Relaxed surfaces of Co2Mn5Al3V2 (I4mm)

Miller indices refer to the conventional cell with roughly a = 4.2 Å, c = 17.5 Å. A slab's termination, or an adsorbate's site, needn't be the most stable one. Unless it was free, the lattice is the bulk crystal's, which may come from another functional.

A (001) slab (6 Al, 4 Co, 10 Mn and 4 V atoms, net moment 7.6 μB), relaxed in r2SCAN with the first 12 atoms held:
24
Lattice="4.2303 0 0 0 4.2303 0 0 0 30.5196" pbc="T T F"
V 0 0 11.699
Al 2.115 2.115 11.818
Co 2.115 0 13.134
Co 0 2.115 13.134
Al 0 0 14.416
Mn 2.115 2.115 14.521
Mn 2.115 0 15.999
Mn 0 2.115 15.999
V 0 0 17.445
Al 2.115 2.115 17.512
Mn 2.115 0 18.98
Mn 0 2.115 18.98
Mn 2.115 0 7.149
Mn 0 2.115 7.149
Al 0 0 8.743
V 2.115 2.115 8.719
Mn 2.115 0 10.247
Mn 0 2.115 10.247
V 2.115 2.115 20.401
Al 0 0 20.527
Co 2.115 0 21.853
Co 0 2.115 21.853
Al 2.115 2.115 23.106
Mn 0 0 23.224

A (100) slab (15 Al, 10 Co, 25 Mn and 10 V atoms, net moment 16.8 μB), relaxed in r2SCAN:
60
Lattice="4.2303 0 0 0 17.438 0 0 0 23.0206" pbc="T T F"
Mn 2.115 2.796 7.17
Al 0 4.396 7.249
Mn 2.115 11.565 7.2
Mn 2.115 14.568 7.248
Mn 2.115 5.876 7.29
Al 0 9.996 7.254
V 0 13.048 7.347
Al 0 16.109 7.333
Mn 0 1.338 7.36
Co 2.115 8.749 7.356
Co 2.115 17.366 7.36
V 0 7.266 7.457
Co 0 -0.001 9.444
Al 2.115 1.297 9.395
Mn 0 2.875 9.382
V 2.115 4.316 9.363
Mn 0 5.861 9.41
Al 2.115 7.414 9.423
Co 0 8.741 9.437
Mn 2.115 10.121 9.388
Mn 0 11.587 9.376
Al 2.115 13.086 9.377
Mn 0 14.545 9.416
V 2.115 15.997 9.421
Co 2.115 0.007 11.51
Mn 0 1.407 11.51
Mn 2.115 2.887 11.51
Al 0 4.386 11.51
Mn 2.115 5.836 11.51
V 0 7.291 11.51
Co 2.115 8.745 11.51
Al 0 10.032 11.51
Mn 2.115 11.593 11.51
V 0 13.024 11.51
Mn 2.115 14.555 11.51
Al 0 16.111 11.51
Co 0 -0.001 13.576
Al 2.115 1.297 13.625
Mn 0 2.875 13.639
Mn 0 5.861 13.611
Al 2.115 7.414 13.597
Co 0 8.741 13.584
Mn 2.115 10.121 13.632
Mn 0 11.587 13.645
Al 2.115 13.086 13.643
Mn 0 14.545 13.605
V 2.115 15.997 13.6
V 2.115 4.316 13.658
V 0 7.266 15.564
Mn 0 1.338 15.66
Mn 2.115 5.876 15.731
Co 2.115 8.749 15.665
V 0 13.048 15.673
Al 0 16.109 15.688
Co 2.115 17.366 15.66
Al 0 4.396 15.771
Al 0 9.996 15.767
Mn 2.115 11.565 15.82
Mn 2.115 14.568 15.773
Mn 2.115 2.796 15.85

A (116) slab (15 Al, 10 Co, 25 Mn and 10 V atoms, net moment 21.4 μB), relaxed in r2SCAN with the first 12 atoms held:
60
Lattice="5.9826 0 0 0 12.512 0 0 0 23.1188" pbc="T T F"
Al 0 2.677 11.449
Mn 2.991 2.75 11.524
Mn 1.496 4.853 11.542
Mn 4.487 4.853 11.542
V 2.991 6.934 11.537
Co 1.496 0.711 11.572
Co 4.487 0.711 11.572
Al 0 6.98 11.585
Mn 1.496 9.076 11.596
Mn 4.487 9.076 11.596
V 2.991 11.151 11.585
Al 0 11.233 11.67
Al 0 6.799 7.105
Mn 1.499 9.031 7.238
Mn 4.483 9.031 7.238
Mn 2.991 6.81 7.299
Mn 1.552 0.841 7.396
Mn 4.43 0.841 7.396
Al 0 11.221 7.399
V 2.991 11.166 7.443
V 2.991 2.92 7.501
Al 0 2.98 7.549
Co 1.447 4.92 7.572
Co 4.535 4.92 7.572
Al 2.991 4.788 9.409
Mn 1.47 6.982 9.408
Mn 4.513 6.982 9.408
V 0 9.07 9.426
Al 2.991 9.098 9.449
V 0 0.773 9.48
Co 1.503 2.835 9.525
Co 4.48 2.835 9.525
Mn 0 4.868 9.51
Mn 1.515 11.207 9.511
Mn 4.468 11.207 9.511
Al 2.991 0.858 9.601
Al 2.991 0.518 13.581
Mn 0 0.612 13.632
Mn 1.507 2.702 13.614
Mn 4.475 2.702 13.614
Co 1.477 11.083 13.626
Co 4.506 11.083 13.626
V 0 4.807 13.67
Al 2.991 4.846 13.706
Mn 1.502 6.95 13.676
Mn 4.48 6.95 13.676
V 0 9.061 13.66
Al 2.991 9.114 13.69
Co 1.418 9.007 15.549
Co 4.564 9.007 15.549
V 2.991 2.694 15.604
Mn 2.991 10.926 15.635
V 2.991 7.069 15.697
Al 0 10.958 15.689
Al 0 2.725 15.761
Mn 1.507 0.553 15.853
Mn 4.476 0.553 15.853
Mn 1.535 4.904 15.891
Mn 4.448 4.904 15.891
Al 0 7.079 15.852

A (110) slab (12 Al, 8 Co, 20 Mn and 8 V atoms, net moment 13.2 μB), relaxed in r2SCAN with the first 24 atoms held:
48
Lattice="5.9826 0 0 -2.9913 8.719 0 0 0 25.0295" pbc="T T F"
Mn 1.496 2.864 10.271
Mn 4.487 2.864 10.271
Mn -1.496 5.845 10.271
Mn 1.496 5.845 10.271
Co -1.496 8.717 10.271
Co 1.496 8.717 10.271
Al 0 1.281 11.767
Mn 2.991 1.385 11.767
V 0 4.31 11.767
Al 2.991 4.377 11.767
V 2.991 7.283 11.767
Al 0 7.401 11.767
Mn 1.496 2.864 13.263
Mn 4.487 2.864 13.263
Mn -1.496 5.845 13.263
Mn 1.496 5.845 13.263
Co -1.496 8.717 13.263
Co 1.496 8.717 13.263
Al 2.991 1.281 14.758
Mn 0 1.385 14.758
V 2.991 4.31 14.758
Al 0 4.377 14.758
V 0 7.283 14.758
Al 2.991 7.401 14.758
Mn 1.491 2.831 7.125
Mn 4.491 2.831 7.125
Mn -1.48 5.878 7.169
Mn 1.48 5.878 7.169
Co -1.366 8.664 7.361
Co 1.366 8.664 7.361
Mn 0 1.361 8.722
V 2.991 4.304 8.724
Al 0 4.365 8.734
Al 2.991 1.314 8.799
V 0 7.294 8.808
Al 2.991 7.417 8.786
Co 1.497 0.001 16.272
Co 4.486 0.001 16.272
Mn 1.475 2.887 16.296
Mn 4.508 2.887 16.296
Mn -1.506 5.814 16.256
Mn 1.506 5.814 16.256
Al 0 7.368 17.605
Al 0 1.27 17.675
Mn 2.991 1.405 17.745
V 0 4.375 17.654
V 2.991 7.109 17.66
Al 2.991 4.333 17.811
